Relaxed point defects in AgMg2AlTe4 (I-42m)

Each is one defect in a periodic cell, named by the atoms that it adds and removes. Nearby atoms may have rearranged, and its site needn't be the most stable one. Unless it was free, the lattice is the bulk crystal's, which may come from another functional.

One interstitial Ag atom (Ag7Al6Mg12Te24, charge +1), relaxed in HSE06:
49
Lattice="3.2011 -9.6032 -6.2068 3.2011 9.6032 -6.2068 9.6032 -3.2011 6.2068" pbc="T T T"
Mg 6.415 -3.202 -9.376
Mg 9.549 0.005 -9.313
Te 7.919 -4.913 -7.792
Te 4.928 -1.5 -7.778
Te 11.258 -1.553 -7.664
Te 7.927 1.541 -7.713
Te 4.908 4.884 -7.726
Al 6.364 -6.372 -6.316
Ag 3.339 -3.091 -6.158
Al 6.413 0.005 -6.242
Al 12.807 0.004 -6.158
Ag 3.232 3.203 -6.226
Ag 3.205 9.569 -6.217
Ag 9.496 -3.328 -6.144
Te 7.866 -7.853 -4.703
Te 4.901 -4.901 -4.735
Te 11.317 -4.886 -4.732
Te 7.935 -1.507 -4.743
Te 14.352 -1.522 -4.733
Te 4.89 1.493 -4.739
Te 11.281 1.525 -4.706
Te 7.925 4.869 -4.712
Te 4.915 7.91 -4.737
Ag 9.619 -9.617 -3.238
Mg 3.209 -6.401 -3.119
Mg 9.62 -6.34 -3.121
Mg 6.417 -3.186 -3.148
Mg 12.822 -3.187 -3.134
Mg 3.238 -0.035 -3.135
Mg 9.594 -0.001 -3.111
Mg 6.426 3.145 -3.137
Mg 9.61 6.322 -3.092
Te 11.161 -8.05 -1.46
Te 8.071 -4.72 -1.525
Te 4.755 -1.691 -1.505
Te 11.148 -1.671 -1.533
Te 1.693 1.626 -1.525
Te 8.064 1.639 -1.482
Te 11.132 4.679 -1.495
Al 9.671 -3.25 -0.101
Ag 6.409 -6.398 -0.004
Al 3.23 -3.213 -0.022
Al 9.603 3.163 -0.02
Ag 6.398 -0.032 0.079
Te 11.125 -4.736 1.475
Te 8.161 -1.778 1.514
Te 11.126 1.662 1.476
Mg 9.619 -6.415 3.098
Mg 9.666 -0.017 3.1

One interstitial Ag atom (Ag7Al6Mg12Te24, atomic moments summing to 0.5 μB), relaxed in HSE06:
49
Lattice="3.2011 -9.6032 -6.2068 3.2011 9.6032 -6.2068 9.6032 -3.2011 6.2068" pbc="T T T"
Mg 6.414 -3.19 -9.41
Te 7.89 -4.885 -7.805
Te 4.936 -1.494 -7.788
Te 7.963 1.516 -7.726
Te 4.907 4.878 -7.695
Te 11.225 -1.601 -7.533
Al 6.292 -6.321 -6.312
Al 6.422 0.009 -6.245
Ag 9.462 -3.365 -6.083
Ag 3.363 -3.063 -6.142
Al 12.817 -0.001 -6.131
Te 7.812 -7.846 -4.793
Te 4.866 -4.851 -4.703
Te 11.303 -4.949 -4.717
Te 7.9 -1.511 -4.713
Te 14.383 -1.532 -4.723
Te 4.897 1.503 -4.74
Te 11.282 1.533 -4.687
Te 7.947 4.89 -4.703
Te 4.93 7.94 -4.739
Ag 9.592 -9.632 -3.196
Mg 9.619 -6.502 -3.154
Mg 12.824 -3.211 -3.177
Mg 6.467 -9.623 -3.105
Mg 3.22 -6.398 -3.098
Mg 6.421 -3.21 -3.096
Mg 3.235 -0.006 -3.108
Mg 9.601 -0.016 -3.109
Mg 6.42 3.178 -3.135
Te 8.144 -4.774 -1.57
Te 11.17 -1.706 -1.567
Te 1.641 1.699 -1.594
Te 4.756 -1.679 -1.493
Te 8.056 1.639 -1.504
Te 11.114 4.711 -1.532
Te 11.189 -8.036 -1.367
Al 9.727 -3.309 -0.089
Ag 0.032 -0.021 -0.063
Al 9.601 3.17 -0.054
Ag 6.427 -6.376 -0.028
Al 3.238 -3.2 -0.009
Ag 12.806 -0.015 -0.019
Ag 6.396 -0.018 0.112
Te 8.173 -1.804 1.417
Te 11.18 -4.763 1.51
Te 11.105 1.666 1.462
Mg 9.534 0.008 3.042
Mg 9.631 -6.411 3.112
Mg 6.4 -3.158 3.1

One interstitial Ag atom (Ag7Al6Mg12Te24, charge -1), relaxed in HSE06:
49
Lattice="3.2011 -9.6032 -6.2068 3.2011 9.6032 -6.2068 9.6032 -3.2011 6.2068" pbc="T T T"
Mg 6.504 -3.132 -9.311
Te 11.4 -1.449 -7.759
Te 4.907 4.944 -7.772
Te 7.983 -4.858 -7.72
Te 4.932 -1.495 -7.714
Te 7.935 1.543 -7.694
Al 6.403 -6.367 -6.28
Ag 9.647 -3.078 -6.322
Ag 3.287 3.214 -6.289
Ag 3.242 -3.145 -6.193
Al 6.422 0.025 -6.199
Ag 9.615 3.218 -6.173
Al 6.394 6.404 -6.192
Al 12.835 0.029 -6.113
Te 7.828 -7.839 -4.673
Te 4.92 -4.865 -4.746
Te 11.328 -4.649 -4.714
Te 7.948 -1.504 -4.735
Te 14.408 -1.507 -4.704
Te 4.895 1.532 -4.721
Te 11.315 1.557 -4.66
Te 7.947 4.949 -4.697
Te 4.92 7.996 -4.747
Mg 9.745 -6.282 -3.162
Mg 6.427 3.233 -3.155
Mg 6.42 -9.586 -3.079
Mg 3.243 -6.358 -3.115
Mg 6.46 -3.218 -3.141
Mg 12.881 -3.119 -3.071
Mg 3.162 0.048 -3.148
Mg 9.624 0.016 -3.135
Mg 9.748 6.301 -2.996
Te 4.637 -1.762 -1.634
Te 8.17 1.772 -1.638
Te 8.098 -4.735 -1.519
Te 11.134 -1.64 -1.508
Te 1.669 1.694 -1.513
Te 11.125 -8.069 -1.396
Te 11.006 4.57 -1.38
Ag 6.374 -0.009 -0.561
Al 9.623 -3.196 -0.055
Al 8.921 2.527 0.837
Te 11.122 -4.694 1.464
Te 8.105 -1.77 1.504
Te 11.339 1.709 1.508
Ag 7.331 0.934 1.901
Mg 9.704 0.11 3.046
Mg 9.536 -6.238 3.17
Ag 9.514 -3.274 6.03

One interstitial Ag atom (Ag7Al6Mg12Te24, charge -3), relaxed in HSE06:
49
Lattice="3.2011 -9.6032 -6.2068 3.2011 9.6032 -6.2068 9.6032 -3.2011 6.2068" pbc="T T T"
Mg 6.369 -3.187 -9.447
Mg 9.608 -0.072 -9.305
Mg 6.173 3.222 -9.324
Te 7.734 -4.927 -7.792
Te 4.989 -1.415 -7.812
Te 7.902 1.569 -7.751
Te 11.16 -1.624 -7.636
Te 4.801 4.796 -7.466
Al 6.037 -6.376 -6.345
Ag 9.408 -3.348 -6.217
Al 6.463 0.041 -6.224
Al 6.391 6.367 -6.158
Ag 3.508 -2.927 -6.106
Te 7.549 -7.891 -4.938
Te 11.283 -4.904 -4.809
Te 14.367 -1.63 -4.842
Te 11.131 1.484 -4.766
Te 4.841 7.959 -4.791
Te 7.864 -1.556 -4.678
Te 4.853 1.399 -4.651
Te 7.906 4.807 -4.713
Te 4.798 -4.86 -4.632
Mg 9.77 -6.838 -3.426
Mg 12.832 -3.176 -3.242
Mg 9.619 -0.039 -3.109
Mg 12.844 2.945 -3.148
Mg 6.323 3.187 -3.114
Mg 9.497 6.45 -3.127
Mg 6.388 -3.273 -3.003
Mg 3.134 -0.068 -2.976
Ag 9.561 -9.597 -2.846
Te 8.246 -4.974 -1.783
Te 1.429 1.828 -1.837
Te 11.163 4.698 -1.677
Te 11.116 -1.812 -1.541
Te 8.074 1.699 -1.527
Te 4.729 -1.713 -1.395
Te 11.401 -7.817 -1.324
Ag 6.448 -6.332 -0.115
Al 9.662 -3.523 -0.126
Al 9.648 3.272 -0.135
Ag 12.685 -0.163 0.118
Ag 7.072 0.71 0.854
Al 10.69 -8.517 1.159
Te 8.089 -2.026 1.243
Te 11.034 1.697 1.431
Te 11.167 -4.818 1.556
Mg 9.123 0.15 2.785
Ag 9.657 -3.199 5.986

One interstitial Ag atom (Ag7Al6Mg12Te24, charge -2, atomic moments summing to 0.4 μB), relaxed in HSE06:
49
Lattice="3.2011 -9.6032 -6.2068 3.2011 9.6032 -6.2068 9.6032 -3.2011 6.2068" pbc="T T T"
Mg 6.562 -3.149 -9.28
Te 4.927 4.941 -7.776
Te 7.978 -4.898 -7.683
Te 4.923 -1.497 -7.734
Te 11.41 -1.419 -7.737
Te 7.948 1.531 -7.7
Ag 9.639 -3.059 -6.372
Ag 3.349 3.175 -6.34
Al 6.353 -6.406 -6.245
Ag 3.229 -3.102 -6.175
Al 6.419 0.002 -6.204
Ag 9.614 3.221 -6.165
Al 6.399 6.408 -6.184
Te 7.92 -7.88 -4.754
Te 7.931 -1.549 -4.765
Te 4.885 -4.83 -4.748
Te 11.28 -4.527 -4.681
Te 14.396 -1.508 -4.683
Te 4.871 1.494 -4.743
Te 7.935 4.934 -4.681
Te 4.939 8.016 -4.736
Te 11.285 1.528 -4.641
Mg 9.786 -6.296 -3.196
Mg 6.387 3.2 -3.161
Mg 6.481 -9.549 -3.109
Mg 3.264 -6.364 -3.126
Mg 6.456 -3.235 -3.137
Mg 9.591 -0.05 -3.133
Mg 3.118 0.046 -3.15
Mg 12.833 -3.068 -3.021
Mg 12.676 3.318 -2.981
Mg 9.725 6.312 -2.971
Te 4.614 -1.769 -1.653
Te 8.092 1.681 -1.682
Te 8.102 -4.772 -1.531
Te 1.595 1.688 -1.538
Te 11.156 -8.042 -1.389
Te 11.078 -1.654 -1.423
Te 10.923 4.53 -1.301
Ag 6.316 -0.073 -0.426
Ag 12.689 6.305 -0.148
Al 9.56 -3.237 0.026
Al 9.664 -9.54 0.099
Al 9.177 2.753 0.664
Te 11.078 -4.75 1.517
Te 8.027 -1.724 1.492
Te 11.501 1.655 1.521
Ag 7.551 1.131 1.706
Mg 9.703 0.167 2.997
